Nb9S8 (P1)

Nb9S8 was built from V9S8 (P1; itself a constructed crystal) by replacing V by Nb.

How was it computed?
The geometry is from r2SCAN (VASP, 500 eV cutoff). Values from PBEsol (Quantum ESPRESSO) and the machine-learned potential PET-OMat-S follow a separate relaxation.

Computing times, on virtual CPUs of a shared Intel Xeon server
Method | k-points | One run
r2SCAN (VASP) | 6×5×5 | not given
PBEsol (Quantum ESPRESSO) | 6×5×5 | 9.5 min on 16 CPUs
PET-OMat-S | n/a | under 1 s on 1 CPU
One run is the wall time to compute the 17-atom cell from scratch, at fixed geometry with those k-points, plus any analysis of its bands, orbitals and charges, which differs between methods.

The formation energy's elemental references include the S8 molecule. The density of states is a broadened average over interpolated bands, and can be 20% or more from the value at the Fermi level itself.

Where are the atoms?
The crystal is triclinic, P1 (No. 1), with a = 6.780 Å, b = 6.946 Å, c = 6.992 Å, α = 87.8°, β = 76.0°, γ = 75.7°. Its sites are S (0.200, 0.911, 0.256), (0.308, 0.031, 0.704), (0.373, 0.367, 0.123), (0.477, 0.481, 0.589), (0.705, 0.911, 0.249), (0.805, 0.029, 0.724), (0.870, 0.370, 0.122), (0.977, 0.489, 0.589); Nb (0.005, 0.010, 0.989), (0.027, 0.620, 0.243), (0.162, 0.762, 0.587), (0.189, 0.370, 0.846), (0.348, 0.688, 0.917), (0.481, 0.011, 0.991), (0.528, 0.624, 0.245), (0.648, 0.766, 0.588), (0.840, 0.693, 0.914).

What does the calculation predict?
Formation energy (eV/atom): r2SCAN gives −1.057, PBEsol gives −1.026, PET-OMat-S gives −0.887
Volume per atom (Å³): r2SCAN gives 18.21, PBEsol gives 17.65, PET-OMat-S gives 18.51
Bulk modulus (GPa): PET-OMat-S gives 108
Density of states within 0.4 eV of E_F (states/eV per atom): r2SCAN gives 0.43, PBEsol gives 0.45

It has no band gap in r2SCAN, and the states at the Fermi level are mainly Nb d.

What is known of its stability?
At 0 K, PET-OMat-S finds no imaginary vibration in a supercell of 68 atoms.